Relaxed structures from a DFT study of these cases:
- cleavage on the (110) plane of CaF2 (Fm-3m); fluorite-type structure
- the (110) surface of CaF2 (Fm-3m); fluorite-type structure

They can include metastable forms, forms that only their symmetry keeps from distorting, and reference structures, such as a clean host or a free molecule. Many lattices were held, and may come from another functional. Learned potentials proposed many of the starting structures, and made any amorphous part.

The crystal (CaF2), relaxed in r2SCAN with the lattice free:
{"group": "Fm-3m", "cell": {"a": 5.435}, "sites": [["Ca", "4a", 0, 0, 0], ["F", "8c", 0.25, 0.25, 0.25]]}

A slab (8 Ca and 16 F atoms), relaxed in r2SCAN with the first 6 atoms held:
24
Lattice="3.8431 0 0 0 5.435 0 0 0 26" pbc="T T F"
Ca 0 0 12.015
F 1.921 1.359 12.015
F 1.921 4.077 12.015
F 0 1.359 13.936
Ca 1.921 2.718 13.936
F 0 4.077 13.936
F 0 1.423 6.245
F 0 4.007 6.245
Ca 1.921 2.714 6.412
Ca 0 5.433 8.093
F 1.921 1.351 8.195
F 1.921 4.081 8.194
F 0 1.356 10.085
Ca 1.921 2.716 10.119
F 0 4.077 10.086
Ca 0 0.002 15.831
F 1.921 1.362 15.865
F 1.921 4.076 15.865
F 0 1.367 17.756
F 0 4.072 17.757
Ca 1.921 2.72 17.858
Ca 0 0.004 19.538
F 1.921 1.295 19.706
F 1.921 4.146 19.706

The crystal (CaF2), relaxed in PBEsol with the lattice free:
{"group": "Fm-3m", "cell": {"a": 5.418}, "sites": [["Ca", "4a", 0, 0, 0], ["F", "8c", 0.25, 0.25, 0.25]]}

A slab (16 Ca and 32 F atoms), relaxed in r2SCAN with the first 12 atoms held:
48
Lattice="3.8431 0 0 0 10.87 0 0 0 26" pbc="T T F"
Ca 0 0 12.015
F 1.922 1.359 12.015
F 1.922 4.076 12.015
Ca 0 5.435 12.015
F 1.922 6.794 12.015
F 1.922 9.511 12.015
F 0 1.359 13.936
Ca 1.922 2.717 13.936
F 0 4.076 13.936
F 0 6.794 13.936
Ca 1.922 8.152 13.936
F 0 9.511 13.936
F 0 1.425 6.244
F 0 4.01 6.244
F 0 6.86 6.244
F 0 9.445 6.244
Ca 1.922 2.717 6.412
Ca 1.922 8.152 6.412
Ca 0 0 8.093
Ca 0 5.435 8.093
F 1.922 1.353 8.194
F 1.922 4.082 8.194
F 1.922 6.788 8.194
F 1.922 9.517 8.194
F 0 1.357 10.085
Ca 1.922 2.717 10.119
F 0 4.078 10.085
F 0 6.792 10.085
Ca 1.922 8.152 10.119
F 0 9.513 10.085
Ca 0 0 15.832
Ca 0 5.435 15.832
F 1.922 1.36 15.866
F 1.922 4.075 15.866
F 1.922 6.795 15.866
F 1.922 9.509 15.866
F 0 1.365 17.756
F 0 4.07 17.756
F 0 6.8 17.756
F 0 9.505 17.756
Ca 1.922 2.717 17.858
Ca 1.922 8.152 17.858
Ca 0 0 19.539
Ca 0 5.435 19.539
F 1.922 1.292 19.707
F 1.922 4.143 19.707
F 1.922 6.727 19.707
F 1.922 9.578 19.707

A slab (16 Ca and 32 F atoms), relaxed in r2SCAN with the first 18 atoms held:
48
Lattice="3.8431 0 0 0 10.87 0 0 0 27.9" pbc="T T F"
Ca 0 -0.001 12.015
F 1.922 1.358 12.015
F 1.922 4.075 12.015
Ca 0 5.434 12.015
F 1.922 6.793 12.015
F 1.922 9.51 12.015
F 0 1.358 13.937
Ca 1.922 2.716 13.937
F 0 4.075 13.937
F 0 6.793 13.937
Ca 1.922 8.151 13.937
F 0 9.51 13.937
Ca 0 -0.001 15.858
F 1.922 1.358 15.858
F 1.922 4.075 15.858
Ca 0 5.434 15.858
F 1.922 6.793 15.858
F 1.922 9.51 15.858
F 0 1.37 6.277
F 0 4.062 6.277
Ca 1.922 2.716 6.452
F 1.922 6.68 8.134
F 1.922 9.623 8.134
Ca 0 0.006 8.209
F 1.922 1.391 8.234
F 1.922 4.041 8.234
Ca 0 5.426 8.209
Ca 1.922 8.151 9.984
F 0 1.359 10.104
F 0 4.074 10.104
F 0 6.794 10.078
F 0 9.508 10.078
Ca 1.922 2.716 10.15
Ca 1.922 8.151 17.723
F 0 1.359 17.795
F 0 4.073 17.795
F 0 6.794 17.769
F 0 9.509 17.769
Ca 1.922 2.716 17.889
F 1.922 6.826 19.64
F 1.922 9.476 19.64
F 1.922 1.245 19.739
F 1.922 4.188 19.739
Ca 0 5.441 19.664
Ca 0 10.861 19.664
Ca 1.922 8.151 21.421
F 0 6.805 21.596
F 0 9.497 21.596
